Relaxed structures: Fm-3m MgS(100) on P63mc CdS(10-10)

11 cells of MgS(100) on 5 of CdS(10-10), with [01-3] along [1-21-3]; the film is strained by −1.6% and −3.5% in the plane and +1.8% along its normal. The learned potential PET-MAD placed the film on the substrate, for up to three pairs of terminations. DFT then relaxed up to 6 Å on each side of the interface, with the rest of the substrate held and the rest of the film rigid, and the same atoms of each slab alone.

The interface (60 Cd, 77 Mg and 137 S atoms), relaxed in r2SCAN+rVV10:
274
Lattice="4.1492 6.7608 0 -16.597 6.7608 0 0 0 51.2" pbc="T T F"
S -6.224 4.019 6.7
S -2.075 4.019 6.7
S 2.075 4.019 6.7
S -10.373 10.78 6.7
S -6.224 10.78 6.7
Cd -14.519 6.305 7.452
Cd -10.37 6.305 7.452
Cd -6.221 6.305 7.452
Cd -2.071 6.305 7.452
Cd 2.078 6.305 7.452
Cd -4.149 3.365 7.94
Cd 0 3.365 7.94
Cd -12.447 10.125 7.94
Cd -8.298 10.125 7.94
Cd -4.149 10.125 7.94
S 0.002 0.775 8.089
S -12.446 7.536 8.089
S -8.297 7.536 8.089
S -4.147 7.536 8.089
S 0.002 7.536 8.089
S -8.298 4.176 10.406
S -4.149 4.176 10.406
S 0 4.176 10.406
S -12.448 10.937 10.406
S -8.298 10.937 10.406
Cd -12.448 6.713 10.508
Cd -8.298 6.713 10.508
Cd -4.149 6.713 10.508
Cd 0 6.713 10.508
Cd -12.448 13.474 10.508
Cd -6.224 3.383 11.632
Cd -2.075 3.383 11.632
Cd 2.075 3.383 11.632
S -14.522 7.603 11.632
S -10.373 7.603 11.632
S -6.224 7.603 11.632
S -2.075 7.603 11.632
S 2.075 7.603 11.632
Cd -10.373 10.144 11.632
Cd -6.224 10.144 11.632
S -6.224 4.223 14.028
S -2.075 4.223 14.028
S 2.075 4.223 14.028
Cd -14.522 6.763 14.028
Cd -10.373 6.764 14.028
Cd -6.224 6.764 14.028
Cd -2.075 6.763 14.028
Cd 2.075 6.763 14.028
S -10.373 10.983 14.028
S -6.224 10.983 14.028
S 0 0.842 15.226
Cd -8.299 3.383 15.226
Cd -4.149 3.383 15.226
Cd 0 3.383 15.226
S -12.448 7.603 15.226
S -8.299 7.603 15.226
S -4.149 7.603 15.226
S 0 7.603 15.226
Cd -12.448 10.144 15.226
Cd -8.299 10.144 15.226
Cd 0 0.003 17.621
S -8.299 4.223 17.621
S -4.149 4.223 17.621
S 0 4.223 17.621
Cd -12.448 6.763 17.621
Cd -8.299 6.764 17.621
Cd -4.149 6.764 17.621
Cd 0 6.763 17.621
S -12.448 10.983 17.621
S -8.299 10.983 17.621
Cd -6.224 3.383 18.819
Cd -2.075 3.383 18.819
Cd 2.075 3.383 18.819
S -14.522 7.603 18.819
S -10.373 7.603 18.819
S -6.224 7.603 18.819
S -2.075 7.603 18.819
S 2.075 7.603 18.819
Cd -10.373 10.144 18.819
Cd -6.224 10.144 18.819
S -6.224 4.223 21.215
S -2.075 4.223 21.215
S 2.075 4.223 21.215
Cd -14.522 6.763 21.215
Cd -10.373 6.764 21.215
Cd -6.224 6.764 21.215
Cd -2.075 6.763 21.215
Cd 2.075 6.763 21.215
S -10.373 10.983 21.215
S -6.224 10.983 21.215
S -0.004 0.887 22.309
S -4.15 7.604 22.339
Cd -4.141 3.381 22.408
Cd -0.001 3.417 22.397
S -12.457 7.574 22.431
S -8.303 7.642 22.38
S -0.008 7.608 22.376
Cd -12.447 10.118 22.419
Cd -4.152 10.137 22.383
Cd -8.298 10.207 22.48
S -0.103 4.355 24.745
Cd -8.436 6.748 24.743
Cd -4.021 6.695 24.689
Cd -16.475 6.863 24.7
S -3.938 4.15 24.836
S -8.388 4.196 24.789
Cd -0.159 6.933 24.82
S -12.27 11.072 24.794
Cd -12.57 6.886 24.895
S -8.111 11.001 24.91
Cd -6.18 3.584 25.78
Cd 2.093 3.743 25.773
S -6.202 7.144 25.846
Cd -6.083 9.639 25.843
Cd -10.222 10.054 25.845
Cd -1.887 3.015 25.863
S 2.088 7.295 25.864
S -2.195 7.834 25.912
S -14.623 7.964 25.904
S -10.428 7.584 25.958
S 1.733 4.495 28.332
Mg -5.679 6.538 28.337
S -6.207 4.005 28.398
Mg 2.286 7.037 28.373
Mg -2.57 8.187 28.427
S -1.283 2.83 28.465
Mg -10.521 7.606 28.477
Mg -15.346 8.735 28.49
S -5.072 9.023 28.491
S -9.974 10.197 28.504
S -11.127 5.151 28.595
S -3.22 5.775 28.593
Mg -0.741 5.264 28.749
S -8.096 7.086 28.73
S -0.118 7.676 28.695
S -12.902 8.291 28.748
S -11.883 13.128 28.669
Mg -3.771 3.37 28.823
Mg -8.657 4.672 28.806
Mg -13.553 5.885 28.787
Mg -12.437 10.729 28.838
Mg -7.549 9.509 28.88
S 1.147 2.161 31.212
Mg -11.099 5.245 31.221
Mg -3.205 5.866 31.18
S -5.635 6.442 31.225
S 2.279 7.04 31.225
Mg -0.163 7.667 31.232
S -2.618 8.316 31.199
Mg -5.052 8.88 31.239
Mg -11.881 13.227 31.227
Mg -1.288 2.724 31.259
S -3.744 3.381 31.306
Mg -6.195 3.997 31.286
S -8.64 4.579 31.302
Mg 1.717 4.594 31.3
S -0.726 5.187 31.266
S -13.565 5.804 31.309
Mg -8.081 7.058 31.265
S -10.524 7.682 31.28
Mg -12.976 8.276 31.267
S -7.516 9.536 31.335
Mg -9.986 10.115 31.307
S -12.435 10.751 31.325
Mg 1.156 2.145 33.895
S -1.296 2.76 33.895
Mg -3.747 3.374 33.895
S -6.199 3.989 33.895
Mg -8.651 4.604 33.895
S 1.722 4.604 33.895
S -11.103 5.218 33.895
Mg -0.73 5.218 33.895
Mg -13.555 5.833 33.895
S -3.182 5.833 33.895
Mg -5.633 6.447 33.895
S -8.085 7.062 33.895
Mg 2.288 7.062 33.895
Mg -10.537 7.677 33.895
S -0.164 7.677 33.895
S -12.989 8.291 33.895
Mg -2.616 8.291 33.895
S -5.068 8.906 33.895
Mg -7.519 9.521 33.895
S -9.971 10.135 33.895
Mg -12.423 10.75 33.895
S -11.857 13.208 33.895
S 1.156 2.145 36.53
Mg -1.296 2.76 36.53
S -3.747 3.374 36.53
Mg -6.199 3.989 36.53
S -8.651 4.604 36.53
Mg 1.722 4.604 36.53
Mg -11.103 5.218 36.53
S -0.73 5.218 36.53
S -13.555 5.833 36.53
Mg -3.182 5.833 36.53
S -5.633 6.447 36.53
Mg -8.085 7.062 36.53
S 2.288 7.062 36.53
S -10.537 7.677 36.53
Mg -0.164 7.677 36.53
Mg -12.989 8.291 36.53
S -2.616 8.291 36.53
Mg -5.068 8.906 36.53
S -7.519 9.521 36.53
Mg -9.971 10.135 36.53
S -12.423 10.75 36.53
Mg -11.857 13.208 36.53
Mg 1.156 2.145 39.165
S -1.296 2.76 39.165
Mg -3.747 3.374 39.165
S -6.199 3.989 39.165
Mg -8.651 4.604 39.165
S 1.722 4.604 39.165
S -11.103 5.218 39.165
Mg -0.73 5.218 39.165
Mg -13.555 5.833 39.165
S -3.182 5.833 39.165
Mg -5.633 6.447 39.165
S -8.085 7.062 39.165
Mg 2.288 7.062 39.165
Mg -10.537 7.677 39.165
S -0.164 7.677 39.165
S -12.989 8.291 39.165
Mg -2.616 8.291 39.165
S -5.068 8.906 39.165
Mg -7.519 9.521 39.165
S -9.971 10.135 39.165
Mg -12.423 10.75 39.165
S -11.857 13.208 39.165
S 1.156 2.142 41.766
S -3.748 3.371 41.766
S -8.651 4.601 41.766
S -0.73 5.215 41.766
S -13.555 5.83 41.766
S -5.634 6.444 41.766
S 2.288 7.059 41.766
S -10.537 7.673 41.766
S -2.616 8.288 41.766
S -7.52 9.517 41.766
S -12.423 10.747 41.766
Mg -1.296 2.757 41.856
Mg -6.2 3.986 41.856
Mg 1.721 4.601 41.856
Mg -11.104 5.216 41.856
Mg -3.182 5.83 41.856
Mg -8.086 7.059 41.856
Mg -0.165 7.674 41.856
Mg -12.99 8.289 41.856
Mg -5.068 8.903 41.856
Mg -9.972 10.133 41.856
Mg -11.858 13.206 41.856
Mg 1.155 2.142 44.303
Mg -3.749 3.371 44.303
Mg -8.653 4.6 44.303
Mg -0.731 5.215 44.303
Mg -13.556 5.829 44.303
Mg -5.635 6.444 44.303
Mg 2.286 7.059 44.303
Mg -10.539 7.673 44.303
Mg -2.617 8.288 44.303
Mg -7.521 9.517 44.303
Mg -12.425 10.746 44.303
S -1.296 2.755 44.5
S -6.199 3.984 44.5
S 1.722 4.599 44.5
S -11.103 5.214 44.5
S -3.182 5.828 44.5
S -8.085 7.057 44.5
S -0.164 7.672 44.5
S -12.989 8.287 44.5
S -5.068 8.901 44.5
S -9.971 10.13 44.5
S -11.857 13.204 44.5

The strained slab of Fm-3m MgS(100) alone (77 Mg and 77 S atoms), relaxed in r2SCAN+rVV10:
154
Lattice="4.1492 6.7608 0 -16.597 6.7608 0 0 0 30.24" pbc="T T F"
S -1.296 2.758 7.139
S -6.2 3.987 7.139
S 1.722 4.602 7.139
S -11.103 5.216 7.139
S -3.182 5.831 7.139
S -8.086 7.06 7.139
S -0.165 7.675 7.139
S -12.989 8.289 7.139
S -5.068 8.904 7.139
S -9.972 10.133 7.139
S -11.858 13.206 7.139
Mg 1.156 2.143 7.338
Mg -3.748 3.372 7.338
Mg -8.652 4.602 7.338
Mg -0.731 5.216 7.338
Mg -13.555 5.831 7.338
Mg -5.634 6.446 7.338
Mg 2.287 7.06 7.338
Mg -10.538 7.675 7.338
Mg -2.616 8.289 7.338
Mg -7.52 9.518 7.338
Mg -12.424 10.748 7.338
Mg -1.296 2.758 9.801
Mg -6.2 3.988 9.801
Mg 1.722 4.602 9.801
Mg -11.103 5.217 9.801
Mg -3.182 5.832 9.801
Mg -8.086 7.061 9.801
Mg -0.164 7.675 9.801
Mg -12.989 8.29 9.801
Mg -5.068 8.905 9.801
Mg -9.972 10.134 9.801
Mg -11.858 13.207 9.801
S 1.156 2.144 9.869
S -3.748 3.373 9.869
S -8.651 4.602 9.869
S -0.73 5.217 9.869
S -13.555 5.832 9.869
S -5.634 6.446 9.869
S 2.288 7.061 9.869
S -10.537 7.675 9.869
S -2.616 8.29 9.869
S -7.52 9.519 9.869
S -12.423 10.748 9.869
Mg 1.156 2.145 12.484
S -1.296 2.76 12.484
Mg -3.747 3.374 12.484
S -6.199 3.989 12.484
Mg -8.651 4.604 12.484
S 1.722 4.604 12.484
S -11.103 5.218 12.484
Mg -0.73 5.218 12.484
Mg -13.555 5.833 12.484
S -3.182 5.833 12.484
Mg -5.633 6.447 12.484
S -8.085 7.062 12.484
Mg 2.288 7.062 12.484
Mg -10.537 7.677 12.484
S -0.164 7.677 12.484
S -12.989 8.291 12.484
Mg -2.616 8.291 12.484
S -5.068 8.906 12.484
Mg -7.519 9.521 12.484
S -9.971 10.135 12.484
Mg -12.423 10.75 12.484
S -11.857 13.208 12.484
S 1.156 2.145 15.12
Mg -1.296 2.76 15.12
S -3.747 3.374 15.12
Mg -6.199 3.989 15.12
S -8.651 4.604 15.12
Mg 1.722 4.604 15.12
Mg -11.103 5.218 15.12
S -0.73 5.218 15.12
S -13.555 5.833 15.12
Mg -3.182 5.833 15.12
S -5.633 6.447 15.12
Mg -8.085 7.062 15.12
S 2.288 7.062 15.12
S -10.537 7.677 15.12
Mg -0.164 7.677 15.12
Mg -12.989 8.291 15.12
S -2.616 8.291 15.12
Mg -5.068 8.906 15.12
S -7.519 9.521 15.12
Mg -9.971 10.135 15.12
S -12.423 10.75 15.12
Mg -11.857 13.208 15.12
Mg 1.156 2.145 17.755
S -1.296 2.76 17.755
Mg -3.747 3.374 17.755
S -6.199 3.989 17.755
Mg -8.651 4.604 17.755
S 1.722 4.604 17.755
S -11.103 5.218 17.755
Mg -0.73 5.218 17.755
Mg -13.555 5.833 17.755
S -3.182 5.833 17.755
Mg -5.633 6.447 17.755
S -8.085 7.062 17.755
Mg 2.288 7.062 17.755
Mg -10.537 7.677 17.755
S -0.164 7.677 17.755
S -12.989 8.291 17.755
Mg -2.616 8.291 17.755
S -5.068 8.906 17.755
Mg -7.519 9.521 17.755
S -9.971 10.135 17.755
Mg -12.423 10.75 17.755
S -11.857 13.208 17.755
S 1.156 2.142 20.356
Mg -1.296 2.757 20.445
S -3.748 3.371 20.356
Mg -6.2 3.986 20.445
S -8.651 4.601 20.356
Mg 1.721 4.601 20.445
Mg -11.104 5.216 20.445
S -0.73 5.215 20.356
S -13.555 5.83 20.356
Mg -3.182 5.83 20.445
S -5.634 6.444 20.356
Mg -8.086 7.059 20.445
S 2.288 7.059 20.356
S -10.537 7.673 20.356
Mg -0.165 7.674 20.445
Mg -12.99 8.289 20.445
S -2.616 8.288 20.356
Mg -5.068 8.903 20.445
S -7.52 9.517 20.356
Mg -9.972 10.133 20.445
S -12.423 10.747 20.356
Mg -11.858 13.206 20.445
Mg 1.155 2.142 22.892
Mg -3.749 3.371 22.892
Mg -8.653 4.6 22.892
Mg -0.731 5.215 22.892
Mg -13.556 5.829 22.892
Mg -5.635 6.444 22.892
Mg 2.286 7.059 22.892
Mg -10.539 7.673 22.892
Mg -2.617 8.288 22.892
Mg -7.521 9.517 22.892
Mg -12.425 10.746 22.892
S -1.296 2.755 23.09
S -6.199 3.984 23.09
S 1.722 4.599 23.09
S -11.103 5.214 23.09
S -3.182 5.828 23.09
S -8.085 7.057 23.09
S -0.164 7.672 23.09
S -12.989 8.287 23.09
S -5.068 8.901 23.09
S -9.971 10.13 23.09
S -11.857 13.204 23.09
